Relaxed surfaces of Ba3Mn2O8 (R-3m)

Miller indices refer to the conventional cell with roughly a = 5.7 Å, c = 21.4 Å. A slab's termination, or an adsorbate's site, needn't be the most stable one. Unless it was free, the lattice is the bulk crystal's, which may come from another functional.

A (0001) slab (12 Ba, 8 Mn and 32 O atoms), relaxed in r2SCAN:
52
Lattice="5.7158 0 0 0 9.9001 0 0 0 28.3633" pbc="T T F"
Ba 0 3.299 8.04
Ba 2.858 8.249 8.04
O 1.365 0.788 8.445
O 4.351 0.788 8.445
O 2.858 3.373 8.444
O 1.493 5.738 8.445
O 4.223 5.738 8.445
O 0 8.323 8.444
Mn 0 -0.001 9.045
Mn 2.858 4.949 9.045
O 0 3.297 10.515
O 2.858 8.247 10.515
Ba 2.858 1.652 10.569
Ba 0 6.602 10.569
O 2.858 4.948 10.726
O 0 9.898 10.726
Mn 0 3.3 12.199
Mn 2.858 8.25 12.199
O 1.375 2.506 12.773
O 4.341 2.506 12.773
O 0 4.888 12.771
O 1.483 7.456 12.773
O 4.233 7.456 12.773
O 2.858 9.838 12.771
Ba 0 0 13.308
Ba 2.858 4.95 13.308
Ba 2.858 1.65 15.055
Ba 0 6.6 15.055
O 0 1.712 15.592
O 1.375 4.094 15.591
O 4.341 4.094 15.591
O 2.858 6.662 15.592
O 1.483 9.044 15.591
O 4.233 9.044 15.591
Mn 0 3.301 16.164
Mn 2.858 8.251 16.164
O 2.858 1.652 17.637
O 0 6.602 17.637
O 0 3.304 17.848
Ba 2.858 4.948 17.794
O 2.858 8.254 17.848
Ba 0 9.898 17.794
Mn 2.858 1.651 19.319
Mn 0 6.601 19.319
O 1.493 0.862 19.919
O 4.223 0.862 19.919
O 2.858 3.227 19.919
O 1.365 5.812 19.919
O 4.351 5.812 19.919
O 0 8.177 19.919
Ba 0 3.301 20.323
Ba 2.858 8.251 20.323

A (0001) slab with H2O added as an adsorbate (12 Ba, 2 H, 8 Mn and 33 O atoms), relaxed in r2SCAN with the first 36 atoms held:
55
Lattice="5.7158 0 0 0 9.9001 0 0 0 28.3633" pbc="T T F"
Ba 0 3.299 6.79
Ba 2.858 8.249 6.79
O 1.365 0.788 7.195
O 4.351 0.788 7.195
O 2.858 3.373 7.194
O 1.493 5.738 7.195
O 4.223 5.738 7.195
O 0 8.323 7.194
Mn 0 -0.001 7.795
Mn 2.858 4.949 7.795
Ba 2.858 1.652 9.319
O 0 3.297 9.265
Ba 0 6.602 9.319
O 2.858 8.247 9.265
O 2.858 4.948 9.476
O 0 9.898 9.476
Mn 0 3.3 10.949
Mn 2.858 8.25 10.949
O 1.375 2.506 11.523
O 4.341 2.506 11.523
O 0 4.888 11.521
O 1.483 7.456 11.523
O 4.233 7.456 11.523
O 2.858 9.838 11.521
Ba 0 0 12.058
Ba 2.858 4.95 12.058
Ba 2.858 1.65 13.805
Ba 0 6.6 13.805
O 0 1.712 14.342
O 1.375 4.094 14.341
O 4.341 4.094 14.341
O 2.858 6.662 14.342
O 1.483 9.044 14.341
O 4.233 9.044 14.341
Mn 0 3.301 14.914
Mn 2.858 8.251 14.914
O 2.864 1.635 16.393
O 0.002 6.63 16.373
Ba 5.714 0.008 16.53
Ba 2.855 4.951 16.529
O 0.004 3.302 16.597
O 2.858 8.246 16.597
Mn 2.859 1.641 18.069
Mn 5.715 6.631 18.051
O 4.35 5.834 18.647
O 1.515 0.804 18.663
O 4.203 0.807 18.667
O 2.858 3.208 18.674
O 1.363 5.834 18.65
O 5.715 8.196 18.665
Ba 5.713 3.432 19.137
Ba 2.858 8.217 19.099
H 0.746 0.899 20.278
H 4.978 0.897 20.292
O 0.008 1.162 20.871

A (0001) slab with NH3 added as an adsorbate (12 Ba, 3 H, 8 Mn, 1 N and 32 O atoms), relaxed in r2SCAN with the first 36 atoms held:
56
Lattice="5.7158 0 0 0 9.9001 0 0 0 28.3633" pbc="T T F"
Ba 0 3.299 6.79
Ba 2.858 8.249 6.79
O 1.365 0.788 7.195
O 4.351 0.788 7.195
O 2.858 3.373 7.194
O 1.493 5.738 7.195
O 4.223 5.738 7.195
O 0 8.323 7.194
Mn 0 -0.001 7.795
Mn 2.858 4.949 7.795
Ba 2.858 1.652 9.319
O 0 3.297 9.265
Ba 0 6.602 9.319
O 2.858 8.247 9.265
O 2.858 4.948 9.476
O 0 9.898 9.476
Mn 0 3.3 10.949
Mn 2.858 8.25 10.949
O 1.375 2.506 11.523
O 4.341 2.506 11.523
O 0 4.888 11.521
O 1.483 7.456 11.523
O 4.233 7.456 11.523
O 2.858 9.838 11.521
Ba 0 0 12.058
Ba 2.858 4.95 12.058
Ba 2.858 1.65 13.805
Ba 0 6.6 13.805
O 0 1.712 14.342
O 1.375 4.094 14.341
O 4.341 4.094 14.341
O 2.858 6.662 14.342
O 1.483 9.044 14.341
O 4.233 9.044 14.341
Mn 0 3.301 14.914
Mn 2.858 8.251 14.914
O 2.872 1.671 16.388
O 5.706 6.606 16.397
Ba 2.865 4.939 16.547
Ba 0.007 9.895 16.532
O 5.711 3.307 16.595
O 2.855 8.263 16.597
Mn 2.877 1.647 18.067
Mn 5.714 6.608 18.077
O 1.513 0.849 18.659
O 4.235 0.849 18.664
O 2.851 3.217 18.691
O 1.345 5.796 18.681
O 4.309 5.883 18.682
O 0.035 8.186 18.669
Ba 0.057 3.244 19.115
Ba 2.846 8.274 19.073
H 4.052 5.206 20.553
H 3.245 3.848 20.797
N 4.024 4.388 21.169
H 3.791 4.687 22.107

A (0001) slab (12 Ba, 8 Mn and 32 O atoms), relaxed in HSE06+D4 with the first 36 atoms held:
52
Lattice="5.7158 0 0 0 9.9001 0 0 0 28.3633" pbc="T T F"
Ba 0 3.299 6.79
Ba 2.858 8.249 6.79
O 1.365 0.788 7.195
O 4.351 0.788 7.195
O 2.858 3.373 7.194
O 1.493 5.738 7.195
O 4.223 5.738 7.195
O 0 8.323 7.194
Mn 0 -0.001 7.795
Mn 2.858 4.949 7.795
Ba 2.858 1.652 9.319
O 0 3.297 9.265
Ba 0 6.602 9.319
O 2.858 8.247 9.265
O 2.858 4.948 9.476
O 0 9.898 9.476
Mn 0 3.3 10.949
Mn 2.858 8.25 10.949
O 1.375 2.506 11.523
O 4.341 2.506 11.523
O 0 4.888 11.521
O 1.483 7.456 11.523
O 4.233 7.456 11.523
O 2.858 9.838 11.521
Ba 0 0 12.058
Ba 2.858 4.95 12.058
Ba 2.858 1.65 13.805
Ba 0 6.6 13.805
O 0 1.712 14.342
O 1.375 4.094 14.341
O 4.341 4.094 14.341
O 2.858 6.662 14.342
O 1.483 9.044 14.341
O 4.233 9.044 14.341
Mn 0 3.301 14.914
Mn 2.858 8.251 14.914
O 2.858 1.649 16.358
O 0 6.6 16.358
Ba 0 0.001 16.514
Ba 2.858 4.951 16.514
O 0 3.302 16.579
O 2.858 8.252 16.579
Mn 2.858 1.652 18.025
Mn 0 6.602 18.025
O 1.502 0.869 18.619
O 4.214 0.869 18.619
O 2.858 3.218 18.618
O 1.356 5.819 18.619
O 4.36 5.819 18.619
O 0 8.168 18.618
Ba 0 3.302 19.025
Ba 2.858 8.252 19.025

A (0001) slab with H2O added as an adsorbate (12 Ba, 2 H, 8 Mn and 33 O atoms), relaxed in HSE06+D4 with the first 36 atoms held:
55
Lattice="5.7158 0 0 0 9.9001 0 0 0 28.3633" pbc="T T F"
Ba 0 3.299 6.79
Ba 2.858 8.249 6.79
O 1.365 0.788 7.195
O 4.351 0.788 7.195
O 2.858 3.373 7.194
O 1.493 5.738 7.195
O 4.223 5.738 7.195
O 0 8.323 7.194
Mn 0 -0.001 7.795
Mn 2.858 4.949 7.795
Ba 2.858 1.652 9.319
O 0 3.297 9.265
Ba 0 6.602 9.319
O 2.858 8.247 9.265
O 2.858 4.948 9.476
O 0 9.898 9.476
Mn 0 3.3 10.949
Mn 2.858 8.25 10.949
O 1.375 2.506 11.523
O 4.341 2.506 11.523
O 0 4.888 11.521
O 1.483 7.456 11.523
O 4.233 7.456 11.523
O 2.858 9.838 11.521
Ba 0 0 12.058
Ba 2.858 4.95 12.058
Ba 2.858 1.65 13.805
Ba 0 6.6 13.805
O 0 1.712 14.342
O 1.375 4.094 14.341
O 4.341 4.094 14.341
O 2.858 6.662 14.342
O 1.483 9.044 14.341
O 4.233 9.044 14.341
Mn 0 3.301 14.914
Mn 2.858 8.251 14.914
O 0 6.631 16.341
O 2.861 1.63 16.364
Ba 5.713 0.013 16.5
Ba 2.857 4.951 16.499
O 0.002 3.301 16.578
O 2.859 8.241 16.577
Mn 2.857 1.637 18.026
Mn 5.715 6.636 18.003
O 1.524 0.8 18.611
O 4.186 0.795 18.614
O 2.858 3.193 18.625
O 1.352 5.839 18.596
O 4.361 5.842 18.597
O 0.001 8.188 18.612
Ba 2.856 8.224 19.05
Ba 0.001 3.466 19.092
H 0.739 0.926 20.203
H 4.971 0.928 20.207
O 5.715 1.198 20.784

A (0001) slab with NH3 added as an adsorbate (12 Ba, 3 H, 8 Mn, 1 N and 32 O atoms), relaxed in HSE06+D4 with the first 36 atoms held:
56
Lattice="5.7158 0 0 0 9.9001 0 0 0 28.3633" pbc="T T F"
Ba 0 3.299 6.79
Ba 2.858 8.249 6.79
O 1.365 0.788 7.195
O 4.351 0.788 7.195
O 2.858 3.373 7.194
O 1.493 5.738 7.195
O 4.223 5.738 7.195
O 0 8.323 7.194
Mn 0 -0.001 7.795
Mn 2.858 4.949 7.795
Ba 2.858 1.652 9.319
O 0 3.297 9.265
Ba 0 6.602 9.319
O 2.858 8.247 9.265
O 2.858 4.948 9.476
O 0 9.898 9.476
Mn 0 3.3 10.949
Mn 2.858 8.25 10.949
O 1.375 2.506 11.523
O 4.341 2.506 11.523
O 0 4.888 11.521
O 1.483 7.456 11.523
O 4.233 7.456 11.523
O 2.858 9.838 11.521
Ba 0 0 12.058
Ba 2.858 4.95 12.058
Ba 2.858 1.65 13.805
Ba 0 6.6 13.805
O 0 1.712 14.342
O 1.375 4.094 14.341
O 4.341 4.094 14.341
O 2.858 6.662 14.342
O 1.483 9.044 14.341
O 4.233 9.044 14.341
Mn 0 3.301 14.914
Mn 2.858 8.251 14.914
O 2.838 1.664 16.355
O 0.02 6.613 16.369
Ba 2.855 4.939 16.521
Ba 5.702 9.883 16.499
O 0.004 3.309 16.576
O 2.867 8.265 16.578
Mn 2.826 1.641 18.018
Mn 0.014 6.607 18.036
O 1.484 0.838 18.61
O 4.186 0.856 18.606
O 2.848 3.198 18.636
O 4.421 5.757 18.632
O 1.443 5.946 18.627
O 5.644 8.173 18.622
Ba 2.879 8.278 19.028
Ba 5.628 3.205 19.068
H 1.617 5.206 20.413
H 2.432 3.885 20.829
N 1.614 4.428 21.081
H 1.736 4.786 22.018
